Relaxed structures: I41/amd Sn(100) on I4/mmm Gd2BiO2(001)

5 cells of Sn(100) on 6 of Gd2BiO2(001), with [01-2] along [2-10]; the film is strained by +1.1% and −3.8% in the plane and +1.6% along its normal. The learned potential PET-MAD placed the film on the substrate, for up to three pairs of terminations. DFT then relaxed up to 6 Å on each side of the interface, with the rest of the substrate held and the rest of the film rigid, and the same atoms of each slab alone.

The interface (Bi12Gd24O24Sn40), relaxed in r2SCAN+rVV10:
100
Lattice="3.8821 7.7642 0 -7.7642 7.7642 0 0 0 36" pbc="T T F"
Bi -0.009 3.882 6.568
Bi -3.891 7.764 6.568
Bi -0.009 7.764 6.568
Bi 3.873 7.764 6.568
Bi -3.891 11.646 6.568
Bi -0.009 11.646 6.568
Gd -1.952 5.824 9.032
Gd 1.93 5.824 9.032
Gd -5.834 9.706 9.032
Gd -1.952 9.706 9.032
Gd 1.93 9.706 9.032
Gd -1.952 13.588 9.032
O -0.009 1.942 10.136
O -1.95 3.883 10.136
O 1.932 3.883 10.136
O -3.891 5.825 10.136
O -0.009 5.825 10.136
O -5.832 7.765 10.136
O -1.95 7.765 10.136
O 1.932 7.765 10.136
O -3.891 9.707 10.136
O -0.009 9.707 10.136
O -1.95 11.648 10.136
O -3.891 13.589 10.136
Gd -0.011 3.885 11.215
Gd -3.893 7.767 11.215
Gd -0.011 7.767 11.215
Gd 3.871 7.767 11.215
Gd -3.893 11.649 11.215
Gd -0.011 11.649 11.215
Bi -1.941 1.941 13.415
Bi -5.823 5.823 13.415
Bi -1.941 5.823 13.415
Bi 1.941 5.823 13.415
Bi -5.823 9.705 13.415
Bi -1.941 9.705 13.415
Gd -0.018 0.023 15.566
Gd -3.898 3.906 15.564
Gd 0.005 3.881 15.562
Gd -3.878 7.763 15.56
Gd 0.007 7.768 15.561
Gd -3.877 11.648 15.56
O -1.95 3.896 16.728
O 0.003 5.817 16.747
O -5.833 7.775 16.727
O -1.927 7.769 16.744
O -3.879 9.697 16.747
O -0.007 9.722 16.731
O -5.81 11.648 16.748
O -3.89 13.602 16.731
O -0.005 1.956 16.78
O -3.888 5.839 16.778
O 1.931 7.776 16.779
O -1.952 11.657 16.773
Gd -1.97 1.978 17.815
Gd -1.928 5.827 17.812
Gd 1.946 5.817 17.813
Gd -5.852 5.854 17.814
Gd -5.809 9.701 17.813
Gd -1.935 9.701 17.815
Sn -0.882 0.931 20.63
Sn 1.253 3.435 20.586
Sn -1.783 4.068 20.591
Sn 0.404 6.444 20.596
Sn -2.623 7.413 20.571
Sn -5.638 7.869 20.587
Sn -0.148 9.458 20.601
Sn -3.472 10.449 20.584
Sn -0.91 12.458 20.613
Sn -4.058 13.466 20.606
Sn 1.302 3.469 23.512
Sn -1.786 3.976 23.511
Sn -4.919 5.026 23.52
Sn 0.539 6.589 23.519
Sn -2.562 7.077 23.497
Sn -5.67 8.141 23.506
Sn 2.873 8.624 23.536
Sn -0.257 9.677 23.517
Sn -3.314 10.198 23.507
Sn -4.121 13.282 23.522
Sn -1.037 1.185 26.499
Sn 1.341 3.148 26.5
Sn -1.814 4.291 26.499
Sn 0.565 6.254 26.5
Sn -2.59 7.396 26.499
Sn -5.647 7.807 26.5
Sn -0.212 9.36 26.5
Sn -3.367 10.502 26.499
Sn -0.988 12.465 26.5
Sn -4.143 13.608 26.499
Sn 1.302 3.477 29.466
Sn -1.768 3.971 29.465
Sn -4.91 5.03 29.466
Sn 0.525 6.582 29.466
Sn -2.544 7.077 29.465
Sn -5.686 8.135 29.466
Sn 2.89 8.629 29.465
Sn -0.251 9.688 29.466
Sn -3.321 10.182 29.465
Sn -4.097 13.288 29.465

The strained slab of I41/amd Sn(100) alone (Sn40), relaxed in r2SCAN+rVV10:
40
Lattice="3.8821 7.7642 0 -7.7642 7.7642 0 0 0 22.4" pbc="T T F"
Sn 1.311 3.424 6.704
Sn -1.79 4.029 6.705
Sn -4.901 4.977 6.704
Sn 0.534 6.529 6.705
Sn -2.567 7.134 6.705
Sn -5.677 8.082 6.704
Sn 2.868 8.687 6.705
Sn -0.242 9.635 6.704
Sn -3.343 10.24 6.706
Sn -4.119 13.346 6.705
Sn -1.01 1.033 9.681
Sn 1.308 3.315 9.68
Sn -1.786 4.138 9.681
Sn 0.531 6.42 9.68
Sn -2.563 7.244 9.681
Sn -5.68 7.973 9.68
Sn -0.246 9.526 9.68
Sn -3.339 10.35 9.681
Sn -1.022 12.632 9.68
Sn -4.116 13.455 9.681
Sn -1.041 1.191 12.686
Sn 1.337 3.154 12.687
Sn -1.818 4.297 12.686
Sn 0.561 6.26 12.687
Sn -2.594 7.402 12.686
Sn -5.651 7.813 12.687
Sn -0.216 9.366 12.687
Sn -3.37 10.508 12.686
Sn -0.992 12.471 12.687
Sn -4.147 13.614 12.686
Sn 1.298 3.483 15.654
Sn -1.772 3.977 15.653
Sn -4.913 5.036 15.654
Sn 0.522 6.588 15.654
Sn -2.548 7.083 15.653
Sn -5.69 8.141 15.654
Sn 2.887 8.635 15.653
Sn -0.255 9.694 15.654
Sn -3.325 10.188 15.653
Sn -4.101 13.294 15.653

The interface (Bi12Gd24O24Sn40), relaxed in r2SCAN+rVV10:
100
Lattice="3.8821 7.7642 0 -7.7642 7.7642 0 0 0 35.84" pbc="T T F"
Gd -1.943 1.944 6.53
Gd -5.825 5.826 6.53
Gd -1.943 5.826 6.53
Gd 1.939 5.826 6.53
Gd -5.825 9.709 6.53
Gd -1.943 9.709 6.53
O -0.002 1.944 7.481
O -1.942 3.884 7.484
O 1.94 3.884 7.484
O -3.884 5.827 7.481
O -0.002 5.827 7.481
O -5.824 7.766 7.484
O -1.942 7.766 7.484
O 1.94 7.766 7.484
O -3.884 9.709 7.481
O -0.002 9.709 7.481
O -1.942 11.648 7.484
O -3.884 13.591 7.481
Gd -0.004 3.884 8.704
Gd -3.886 7.766 8.704
Gd -0.004 7.766 8.704
Gd 3.878 7.766 8.704
Gd -3.886 11.648 8.704
Gd -0.004 11.648 8.704
Bi -1.941 1.941 10.754
Bi -5.823 5.823 10.754
Bi -1.941 5.823 10.754
Bi 1.941 5.823 10.754
Bi -5.823 9.705 10.754
Bi -1.941 9.705 10.754
Gd 0.021 3.891 12.941
Gd -0.009 7.741 12.939
Gd -3.862 7.772 12.934
Gd 3.868 7.777 12.896
Gd -3.895 11.624 12.937
Gd -0.012 11.656 12.895
O 0.008 1.946 14.04
O -1.95 3.905 14.024
O -3.874 5.827 14.035
O -5.832 7.787 14.018
O 1.935 7.755 14.042
O -0.023 9.71 14.021
O -1.948 11.636 14.034
O -3.908 13.594 14.018
O 0.015 5.809 14.116
O -1.929 7.745 14.108
O -3.869 9.69 14.104
O -5.811 11.629 14.115
Gd -1.963 1.963 15.122
Gd -5.846 5.844 15.114
Gd -1.95 5.797 15.209
Gd 1.968 5.828 15.21
Gd -5.828 9.676 15.21
Gd -1.918 9.707 15.203
Bi -3.94 7.392 17.428
Bi 3.59 8.027 17.448
Bi -3.51 11.698 17.428
Bi -0.298 11.913 17.446
Bi -0.067 3.485 17.48
Bi 0.382 7.831 17.468
Sn -0.906 3.084 20.405
Sn -4.733 7.272 20.352
Sn 0.616 8.697 20.39
Sn -3.305 12.256 20.402
Sn -4.038 4.131 20.522
Sn -3.935 15.394 20.489
Sn 1.413 5.605 20.643
Sn -1.651 6.162 20.661
Sn -2.39 9.277 20.673
Sn -5.652 10.239 20.696
Sn -0.089 0.131 23.596
Sn -0.901 3.203 23.601
Sn 1.461 5.411 23.603
Sn -1.671 6.305 23.619
Sn -4.778 6.95 23.605
Sn 0.689 8.517 23.608
Sn -2.439 9.405 23.613
Sn -5.514 10.058 23.633
Sn -0.109 11.597 23.621
Sn -3.207 12.554 23.633
Sn -0.859 2.963 26.681
Sn -4.014 4.106 26.68
Sn 1.421 5.658 26.68
Sn -1.635 6.069 26.681
Sn -4.79 7.211 26.68
Sn 3.8 7.622 26.681
Sn 0.645 8.764 26.68
Sn -2.412 9.174 26.681
Sn -5.567 10.317 26.68
Sn -3.188 12.28 26.681
Sn -0.122 0.186 29.647
Sn -0.898 3.292 29.647
Sn 1.467 5.339 29.646
Sn -1.675 6.397 29.647
Sn -4.744 6.891 29.646
Sn 0.69 8.444 29.646
Sn -2.451 9.503 29.647
Sn -5.521 9.997 29.646
Sn -0.086 11.55 29.646
Sn -3.227 12.609 29.647
